Relaxed structures: Cmcm InBr(010) on P3221 SiO2(01-11)

5 cells of InBr(010) on 3 of SiO2(01-11), with [10-2] along [10-1-1]; the film is strained by +2.7% and −4.6% in the plane and +0.8% along its normal. The learned potential PET-MAD placed the film on the substrate, for up to three pairs of terminations. DFT then relaxed up to 6 Å on each side of the interface, with the rest of the substrate held and the rest of the film rigid, and the same atoms of each slab alone.

The interface (40 Br, 40 In, 108 O and 54 Si atoms), relaxed in r2SCAN+rVV10:
242
Lattice="7.311 6.8404 0 -7.311 6.8404 0 0 0 57.6" pbc="T T F"
O -1.329 5.478 7.166
O 3.545 5.478 7.166
O 1.108 12.318 7.166
O -3.066 3.472 7.965
O 1.808 3.472 7.965
O -0.629 10.313 7.965
Si -2.143 4.816 8.28
Si 2.731 4.816 8.28
Si 0.294 11.656 8.28
O -0.113 1.616 8.43
O -2.55 8.456 8.43
O 2.324 8.456 8.43
Si 1.31 2.265 8.85
Si -1.127 9.106 8.85
Si 3.747 9.106 8.85
O -5.008 7.83 8.979
O -0.134 7.83 8.979
O 4.74 7.83 8.979
O -3.228 5.864 9.069
O 1.646 5.864 9.069
Si -3.504 7.403 9.135
Si 1.37 7.403 9.135
Si 6.244 7.403 9.135
O -0.791 12.705 9.069
O -1.294 4.306 9.638
O 3.58 4.306 9.638
O 1.143 11.146 9.638
O 1.1 2.708 10.411
O -1.337 9.549 10.411
O 3.537 9.549 10.411
O -0.722 0.84 11.081
O -3.159 7.68 11.081
O 1.715 7.68 11.081
Si -1.28 4.703 11.169
Si 3.594 4.703 11.169
Si 1.157 11.543 11.169
O -5.162 5.973 11.453
O -0.288 5.973 11.453
O 4.586 5.973 11.453
Si 0.173 2.236 11.603
Si -2.264 9.077 11.603
Si 2.61 9.077 11.603
O -2.695 5.136 11.804
O 2.179 5.136 11.804
O -0.258 11.976 11.804
O -0.857 3.386 12.032
Si -3.714 6.329 12.023
Si 1.16 6.329 12.023
Si 6.034 6.329 12.023
O -3.294 10.226 12.032
O 1.58 10.226 12.032
O 1.107 1.922 12.859
O -1.33 8.762 12.859
O 3.544 8.762 12.859
O -3.767 6.646 13.599
O 1.107 6.646 13.599
O 5.981 6.646 13.599
Si 1.132 2.183 14.454
Si -1.305 9.024 14.454
Si 3.569 9.024 14.454
O -0.762 5.115 14.602
O 4.112 5.115 14.602
O 1.675 11.955 14.602
O -2.782 3.445 14.775
O 2.092 3.444 14.775
O -0.345 10.285 14.775
Si -4.701 6.402 14.89
Si 0.173 6.402 14.89
Si 5.047 6.402 14.89
O -0.345 2.519 15.005
O -2.782 9.36 15.005
O 2.092 9.36 15.005
O -5.636 7.689 15.177
O -0.762 7.689 15.177
O 4.112 7.689 15.177
Si -1.305 3.78 15.325
Si 3.569 3.78 15.325
Si 1.132 10.621 15.325
O -3.767 6.158 16.18
O 1.107 6.158 16.18
O 5.981 6.158 16.18
O -1.33 4.042 16.921
O 3.544 4.042 16.921
O 1.107 10.882 16.921
Si -3.742 6.419 17.776
Si 1.132 6.419 17.776
Si 6.006 6.419 17.776
O 1.675 2.51 17.924
O -0.762 9.351 17.924
O 4.112 9.351 17.924
O -0.345 0.84 18.096
O -2.782 7.68 18.096
O 2.092 7.68 18.096
Si -2.264 3.797 18.211
Si 2.61 3.797 18.211
Si 0.173 10.638 18.211
O -5.219 6.755 18.326
O -0.345 6.755 18.326
O 4.529 6.755 18.326
O -3.199 5.085 18.498
O 1.675 5.085 18.498
O -0.762 11.925 18.498
Si 1.132 1.176 18.647
Si -1.305 8.016 18.647
Si 3.569 8.016 18.647
O -1.33 3.553 19.502
O 3.544 3.553 19.502
O 1.107 10.393 19.502
O 1.107 1.437 20.242
O -1.33 8.277 20.242
O 3.544 8.277 20.242
Si -1.286 3.803 21.105
Si 3.553 3.789 21.105
Si 1.153 10.663 21.106
O 1.662 6.731 21.22
O -3.113 6.713 21.289
O 6.452 6.724 21.294
O -5.165 5.063 21.42
Si 0.136 1.139 21.495
O 4.524 5.02 21.477
O -0.342 5.067 21.454
Si 2.597 8.014 21.516
O 2.077 4.137 21.646
Si -2.231 8.039 21.55
O -2.762 4.11 21.671
O -0.31 11.012 21.693
O -0.735 2.462 21.822
O -3.228 9.283 21.821
O 1.68 9.311 21.815
Si -3.695 5.39 22.002
Si 1.141 5.412 21.996
Si -1.328 12.216 22.066
O -6.211 7.61 22.724
O 3.548 7.729 22.787
O -1.231 7.917 22.816
O -3.681 5.684 23.594
O 1.173 5.718 23.582
O 5.916 5.551 23.679
Si 1.165 1.171 24.271
O 2.123 2.476 24.362
Si -1.219 8.106 24.417
Si 3.592 8.068 24.359
O 1.647 11.073 24.399
O -0.705 4.214 24.501
O 4.569 9.354 24.579
O -0.307 1.56 24.817
O 4.021 4.173 24.881
Si -4.659 5.445 24.864
Si 0.291 5.467 24.931
O -2.729 8.418 24.929
O 2.124 8.466 24.897
O -0.308 9.364 24.898
Si -1.253 2.837 25.08
Si 5.043 5.44 25.061
O -0.728 6.747 25.114
O -5.557 6.781 25.104
O 4.149 6.804 25.179
Si -3.843 9.557 25.197
Si 1.223 9.771 25.277
O -3.907 5.09 26.241
O 1.11 5.216 26.252
O -1.467 12.124 26.435
Br -1.329 3.044 27.292
Br -4.478 9.105 27.291
In -2.468 6.336 27.574
In 2.065 10.652 27.567
In -1.427 10.194 28.01
In 5.466 6.83 28.053
In 0.719 5.362 28.359
Br -6.345 6.014 28.579
Br 1.711 8.137 28.762
Br 3.58 4.837 29.223
Br -3.571 4.167 29.618
Br -1.974 8.026 30.811
Br 0.549 2.128 30.954
In 4.85 7.799 31.083
In -0.749 4.951 31.337
In 0.744 9.009 31.586
Br -1.043 12.05 31.603
In -5.568 6.343 31.679
In 3.586 3.476 31.933
Br 1.815 6.265 31.911
In -1.811 2.9 34.428
In 4.038 5.636 34.428
In -0.349 7.005 34.428
In -4.735 8.373 34.428
In 1.113 11.109 34.428
Br 1.112 4.271 35.033
Br -3.274 5.639 35.033
Br 6.961 7.007 35.033
Br 2.575 8.376 35.033
Br -1.812 9.744 35.033
Br -1.812 2.904 37.422
Br 4.037 5.641 37.422
Br -0.35 7.009 37.422
Br -4.736 8.377 37.422
Br 1.112 11.113 37.422
In 1.111 4.269 38.029
In -3.275 5.638 38.029
In 6.96 7.006 38.029
In 2.574 8.374 38.029
In -1.813 9.742 38.029
In 0.382 2.216 40.586
In 1.845 6.321 40.586
In -2.542 7.689 40.586
In 3.307 10.425 40.586
In -1.08 11.793 40.586
Br 3.306 3.587 41.19
Br -1.081 4.955 41.19
Br -5.468 6.323 41.19
Br 4.768 7.691 41.19
Br 0.381 9.059 41.19
Br 0.381 2.22 43.58
Br 1.843 6.325 43.58
Br -2.543 7.693 43.58
Br 3.306 10.429 43.58
Br -1.081 11.797 43.58
In 3.305 3.585 44.187
In -1.082 4.953 44.187
In -5.469 6.322 44.187
In 4.767 7.69 44.187
In 0.38 9.058 44.187
In -1.82 2.903 46.774
In 4.029 5.639 46.774
In -0.358 7.007 46.774
In -4.745 8.375 46.774
In 1.104 11.111 46.774
Br 1.11 4.281 47.386
Br -3.276 5.649 47.386
Br 6.959 7.017 47.386
Br 2.572 8.385 47.386
Br -1.814 9.753 47.386
Br -1.815 2.916 49.769
Br 4.034 5.653 49.769
Br -0.353 7.021 49.769
Br -4.74 8.389 49.769
Br 1.109 11.125 49.769
In 1.111 4.276 50.402
In -3.276 5.644 50.402
In 6.96 7.012 50.402
In 2.573 8.38 50.402
In -1.813 9.748 50.402

The strained slab of Cmcm InBr(010) alone (40 Br and 40 In atoms), relaxed in r2SCAN+rVV10:
80
Lattice="7.311 6.8404 0 -7.311 6.8404 0 0 0 35.84" pbc="T T F"
In 0.386 2.182 6.825
In 1.849 6.286 6.827
In -2.537 7.655 6.826
In 3.31 10.392 6.828
In -1.074 11.759 6.826
Br 3.307 3.562 7.461
Br -1.079 4.929 7.462
Br -5.467 6.298 7.463
Br 4.772 7.664 7.462
Br 0.383 9.033 7.463
Br 0.381 2.196 9.832
Br 1.843 6.301 9.832
Br -2.545 7.666 9.834
Br 3.304 10.405 9.834
Br -1.082 11.771 9.833
In 3.32 3.566 10.454
In -1.067 4.933 10.455
In -5.453 6.3 10.455
In 4.782 7.668 10.455
In 0.397 9.037 10.455
In -1.81 2.882 13.041
In 4.039 5.618 13.041
In -0.347 6.986 13.041
In -4.734 8.354 13.041
In 1.115 11.09 13.041
Br 1.114 4.253 13.646
Br -3.273 5.621 13.646
Br 6.963 6.989 13.646
Br 2.576 8.357 13.646
Br -1.811 9.725 13.646
Br -1.811 2.886 16.035
Br 4.038 5.622 16.035
Br -0.348 6.99 16.035
Br -4.735 8.358 16.035
Br 1.114 11.094 16.035
In 1.113 4.251 16.642
In -3.274 5.619 16.642
In 6.962 6.987 16.642
In 2.575 8.355 16.642
In -1.812 9.723 16.642
In 0.384 2.198 19.198
In 1.846 6.302 19.198
In -2.541 7.67 19.198
In 3.308 10.406 19.198
In -1.078 11.774 19.198
Br 3.307 3.569 19.803
Br -1.08 4.937 19.803
Br -5.466 6.305 19.803
Br 4.769 7.673 19.803
Br 0.383 9.041 19.803
Br 0.383 2.202 22.192
Br 1.845 6.306 22.192
Br -2.542 7.674 22.192
Br 3.307 10.41 22.192
Br -1.079 11.778 22.192
In 3.306 3.567 22.799
In -1.081 4.935 22.799
In -5.467 6.303 22.799
In 4.768 7.671 22.799
In 0.382 9.039 22.799
In -1.819 2.884 25.386
In 4.03 5.62 25.386
In -0.357 6.988 25.386
In -4.743 8.356 25.386
In 1.106 11.092 25.386
Br 1.112 4.262 25.999
Br -3.275 5.63 25.999
Br 6.96 6.998 25.999
Br 2.574 8.367 25.999
Br -1.813 9.735 25.999
Br -1.814 2.898 28.381
Br 4.035 5.634 28.381
Br -0.352 7.002 28.381
Br -4.738 8.37 28.381
Br 1.111 11.106 28.381
In 1.112 4.257 29.015
In -3.274 5.625 29.015
In 6.961 6.993 29.015
In 2.575 8.361 29.015
In -1.812 9.729 29.015
